Relaxed surfaces of FeAl2N3 (I-4m2)

Miller indices refer to the conventional cell with roughly a = 3.1 Å, c = 13.2 Å. A slab's termination, or an adsorbate's site, needn't be the most stable one. Unless it was free, the lattice is the bulk crystal's, which may come from another functional.

A (103) slab (20 Al, 10 Fe and 30 N atoms), relaxed in r2SCAN with the first 24 atoms held:
60
Lattice="6.2078 0 0 1.5514 8.1144 0 0 0 24.9866" pbc="T T F"
N 3.104 7.262 10.227
N 6.208 7.262 10.227
N 3.105 1.943 10.29
N 6.209 1.943 10.29
N 1.553 4.602 10.258
N 4.657 4.602 10.258
Al 3.105 1.93 12.176
Al 6.209 1.93 12.176
Al 1.553 4.604 12.154
Al 4.657 4.604 12.154
Fe 3.105 7.324 12.165
Fe 6.209 7.324 12.165
N 3.105 0.162 12.832
N 6.209 0.162 12.832
N 1.553 2.821 12.801
N 4.657 2.821 12.801
N 3.105 5.481 12.769
N 6.209 5.481 12.769
Al 3.105 0.149 14.718
Al 6.209 0.149 14.718
Al 1.553 2.823 14.696
Al 4.657 2.823 14.696
Fe 3.105 5.543 14.707
Fe 6.209 5.543 14.707
N 4.657 0.869 6.677
Al 3.102 5.548 7.054
Al 3.146 0.082 7.193
Al 6.167 0.08 7.196
Fe 4.625 2.743 7.175
Fe 1.589 2.815 7.291
Al 6.206 5.502 7.372
N 1.553 0.891 7.519
N 6.187 3.744 7.717
N 3.137 3.814 7.714
N 1.541 6.413 7.717
N 4.665 6.416 7.706
Fe 1.555 0.994 9.624
Al 3.109 3.714 9.626
Al 6.205 3.695 9.65
Al 1.558 6.39 9.696
Al 4.65 6.391 9.692
Fe 4.655 0.991 9.922
N 1.553 1.049 15.287
N 4.657 1.049 15.287
N 3.105 3.683 15.313
N 6.209 3.683 15.313
N 1.553 6.465 15.301
N 4.657 6.465 15.301
Fe 3.105 3.699 17.186
Fe 6.209 3.699 17.187
Al 1.554 1.002 17.251
Al 4.657 1.002 17.251
Al 1.553 6.499 17.295
Al 4.658 6.499 17.295
N 1.554 4.47 17.539
N 4.658 4.47 17.539
N 3.105 2.033 17.641
N 6.209 2.033 17.641
N 3.106 7.342 17.707
N 6.209 7.343 17.708

A (116) slab (16 Al, 8 Fe and 24 N atoms), relaxed in r2SCAN:
48
Lattice="4.3894 0 0 0 9.3555 0 0 0 25.1323" pbc="T T F"
N 3.244 3.046 7.144
N 3.212 9.251 7.138
N 3.251 6.139 7.153
Fe 2.254 7.706 7.187
Al 2.369 4.59 7.336
Al 2.404 1.494 7.373
N 1.061 1.504 8.629
Al 0.006 3.052 8.618
Al 4.368 6.152 8.638
Fe 4.37 9.246 8.613
N 1.074 4.603 8.665
N 1.072 7.671 8.701
N 3.288 3.06 10.185
Al 2.186 4.595 10.235
N 3.281 6.139 10.222
Al 2.181 7.687 10.241
Fe 2.184 1.459 10.255
N 3.278 9.218 10.265
N 1.081 1.404 11.835
Fe 4.375 3.002 11.782
N 1.08 4.603 11.751
Al 4.375 6.139 11.764
N 1.084 7.682 11.785
Al 4.372 9.225 11.796
N 3.276 6.148 13.299
Al 2.178 7.683 13.337
N 3.279 9.225 13.349
Al 2.18 1.413 13.369
N 3.275 2.949 13.383
Fe 2.18 4.55 13.351
N 1.086 1.413 14.911
Al 4.381 2.957 14.899
N 1.093 4.492 14.949
Fe 4.379 6.092 14.879
N 1.083 7.689 14.868
Al 4.376 9.22 14.893
N 3.267 9.236 16.433
Al 2.173 1.399 16.496
N 3.269 2.949 16.469
Al 2.201 4.5 16.516
N 3.256 6.048 16.504
Fe 2.175 7.661 16.521
Al 0.174 2.961 17.798
Al 0.209 6.058 17.76
Fe 0.06 9.201 17.946
N 1.056 1.412 17.98
N 1.05 4.505 17.989
N 1.018 7.656 17.996

A (101) slab (16 Al, 8 Fe and 24 N atoms), relaxed in r2SCAN with the first 16 atoms held:
48
Lattice="6.2078 0 0 -1.5521 6.8245 0 0 0 25.4747" pbc="T T F"
Al 0 3.59 11.096
Al 3.104 3.59 11.096
N 1.552 4.633 11.339
N 4.656 4.633 11.339
Al 1.552 1.117 12.112
Al 4.656 1.117 12.112
N 0.001 2.177 12.36
N 3.104 2.177 12.36
Fe 1.552 5.413 13.115
Fe 4.656 5.413 13.115
N 0.001 6.545 13.38
N 3.104 6.545 13.38
Al 0.001 2.885 14.118
Al 3.105 2.885 14.118
N 1.553 3.927 14.362
N 4.657 3.927 14.362
Fe 0.001 0.192 7.275
Fe 3.104 0.192 7.275
N 1.553 1.094 7.299
N 4.657 1.094 7.299
N 1.553 5.284 8.16
N 4.657 5.284 8.16
Al 0.001 4.38 8.3
Al 3.105 4.38 8.3
Al 1.552 1.789 9.019
Al 4.656 1.789 9.019
N 0 2.873 9.324
N 3.104 2.873 9.324
Fe 1.552 6.139 10.087
Fe 4.656 6.139 10.087
N 1.552 0.42 10.349
N 4.656 0.42 10.349
Al 1.553 0.43 15.136
Al 4.656 0.43 15.136
N 0.001 1.475 15.353
N 3.105 1.475 15.353
Fe 1.554 4.679 16.146
Fe 4.657 4.679 16.146
N 0.001 5.813 16.381
N 3.105 5.813 16.381
Al 0.001 2.222 17.189
Al 3.105 2.222 17.189
N 1.553 3.235 17.24
N 4.657 3.235 17.24
Al 0.002 6.781 17.985
Al 3.106 6.781 17.985
N 0.002 0.738 18.319
N 3.106 0.738 18.319

A (102) slab (32 Al, 16 Fe and 48 N atoms), relaxed in r2SCAN with the first 36 atoms held:
96
Lattice="6.2078 0 0 -0.0007 14.6697 0 0 0 25.3578" pbc="T T F"
Al 0.001 0.057 10.804
Al 3.105 0.057 10.804
N 0.001 3.791 10.835
N 3.105 3.791 10.835
N 1.553 1.027 11.257
N 4.657 1.027 11.257
Al 1.552 12.096 11.288
Al 4.656 12.096 11.288
Fe 0.001 9.416 11.749
Fe 3.105 9.416 11.749
N 0.001 13.083 11.749
N 3.104 13.083 11.749
Al 1.553 6.735 12.21
Al 4.657 6.735 12.21
N 1.553 10.469 12.241
N 4.657 10.469 12.241
Al 0.001 4.105 12.695
Al 3.105 4.105 12.695
N 0.001 7.705 12.663
N 3.105 7.705 12.663
Fe 1.553 1.424 13.155
Fe 4.657 1.424 13.155
N 1.553 5.092 13.155
N 4.657 5.092 13.155
N 0.001 2.478 13.648
N 3.105 2.478 13.648
Al 0.001 13.413 13.616
Al 3.105 13.413 13.616
Al 1.553 10.783 14.101
Al 4.657 10.783 14.101
N 1.553 14.383 14.069
N 4.657 14.383 14.069
Fe 0.001 8.102 14.562
Fe 3.105 8.102 14.562
N 0.001 11.77 14.562
N 3.105 11.77 14.562
Al 0.001 6.916 7.315
Al 3.105 6.916 7.315
N 1.553 7.736 7.522
N 4.657 7.736 7.522
Fe 1.552 4.138 7.729
Fe 4.656 4.138 7.729
N 0 5.174 7.953
N 3.104 5.174 7.953
Al 0.001 1.372 8.07
Al 3.104 1.372 8.07
N 1.552 2.283 8.299
N 4.656 2.283 8.299
Al 1.553 13.446 8.519
Al 4.657 13.446 8.519
N 0.001 14.398 8.904
N 3.105 14.398 8.904
Fe 3.101 10.777 9.159
Fe 6.204 10.777 9.159
Al 1.553 8.089 9.367
Al 4.657 8.089 9.367
N 1.551 11.859 9.375
N 4.655 11.859 9.375
N 0.001 9.002 9.837
N 3.105 9.002 9.837
Al 0 5.442 9.875
Al 3.104 5.442 9.875
Fe 1.553 2.757 10.346
Fe 4.657 2.757 10.346
N 1.552 6.408 10.338
N 4.656 6.408 10.338
Al 1.553 5.379 15.027
Al 4.657 5.379 15.027
N 1.553 9.121 14.992
N 4.657 9.121 14.992
Al 0.002 2.696 15.539
Al 3.106 2.696 15.539
N 0.001 6.331 15.487
N 3.105 6.331 15.487
Fe 1.553 0.047 15.941
Fe 4.657 0.047 15.941
N 1.554 3.68 15.987
N 4.658 3.68 15.987
N 0.002 0.915 16.211
N 3.106 0.915 16.211
Al 0.003 12.088 16.465
Al 3.107 12.088 16.465
N 1.554 13.149 16.696
N 4.658 13.149 16.696
Al 1.555 9.494 16.946
Al 4.659 9.494 16.946
N 0.004 10.422 17.205
N 3.107 10.422 17.205
Fe 0.002 6.772 17.335
Fe 3.106 6.772 17.335
N 1.555 7.658 17.542
N 4.659 7.658 17.542
Al 1.554 4.408 17.724
Al 4.658 4.408 17.724
N 0.002 5.067 18.238
N 3.106 5.067 18.238

A (100) slab (28 Al, 14 Fe and 42 N atoms), relaxed in r2SCAN:
84
Lattice="6.2078 0 0 0 13.2914 0 0 0 23.4518" pbc="T T F"
N 1.551 7.844 7.034
N 4.655 7.844 7.034
N 1.551 3.365 7.096
N 4.655 3.365 7.096
N 1.551 12.26 7.139
N 4.655 12.26 7.139
Fe 3.103 13.221 7.141
Fe 6.207 13.221 7.141
Al 3.103 4.219 7.265
Al 6.207 4.219 7.265
Al 3.103 8.677 7.298
Al 6.207 8.677 7.298
N 0 1.188 8.611
N 3.103 1.188 8.611
Al 1.551 2.231 8.592
Al 4.655 2.231 8.592
N 3.103 5.509 8.608
N 6.207 5.509 8.608
Fe 1.551 6.662 8.57
Fe 4.655 6.662 8.57
N 3.103 9.996 8.609
N 6.207 9.996 8.609
Al 1.551 11.077 8.581
Al 4.655 11.077 8.581
Fe -0.001 0.015 10.167
Fe 3.103 0.015 10.167
N 1.551 3.335 10.176
N 4.655 3.335 10.176
Al -0.001 4.425 10.187
Al 3.103 4.425 10.187
N 1.551 7.833 10.167
N 4.655 7.833 10.167
Al 0 8.903 10.192
Al 3.103 8.903 10.192
N 1.551 12.139 10.165
N 4.655 12.139 10.165
N -0.001 1.168 11.726
N 3.103 1.168 11.726
Al 1.551 2.245 11.726
Al 4.655 2.245 11.726
N -0.001 5.51 11.726
N 3.103 5.51 11.726
Fe 1.551 6.676 11.726
Fe 4.655 6.676 11.726
N -0.001 9.998 11.726
N 3.103 9.998 11.726
Al 1.551 11.088 11.726
Al 4.655 11.088 11.726
Fe 0 0.015 13.284
Fe 3.103 0.015 13.284
N 1.552 3.335 13.276
N 4.655 3.335 13.276
Al 0 4.425 13.265
Al 3.103 4.425 13.265
N 1.551 7.833 13.285
N 4.655 7.833 13.285
Al -0.001 8.903 13.26
Al 3.103 8.903 13.26
N 1.552 12.139 13.286
N 4.656 12.139 13.286
N -0.001 1.188 14.841
N 3.103 1.188 14.841
N 0 5.509 14.844
N 3.104 5.509 14.844
N 0 9.996 14.843
N 3.104 9.996 14.843
Al 1.551 2.231 14.86
Al 4.655 2.231 14.86
Fe 1.552 6.662 14.882
Fe 4.656 6.662 14.882
Al 1.552 11.077 14.871
Al 4.656 11.077 14.871
Al 0 4.219 16.187
Al 3.104 4.219 16.187
Al 0 8.677 16.154
Al 3.104 8.677 16.154
N 1.552 12.26 16.313
N 4.656 12.26 16.313
Fe 0 13.221 16.311
Fe 3.104 13.221 16.311
N 1.552 3.365 16.356
N 4.655 3.365 16.356
N 1.552 7.844 16.418
N 4.656 7.844 16.418
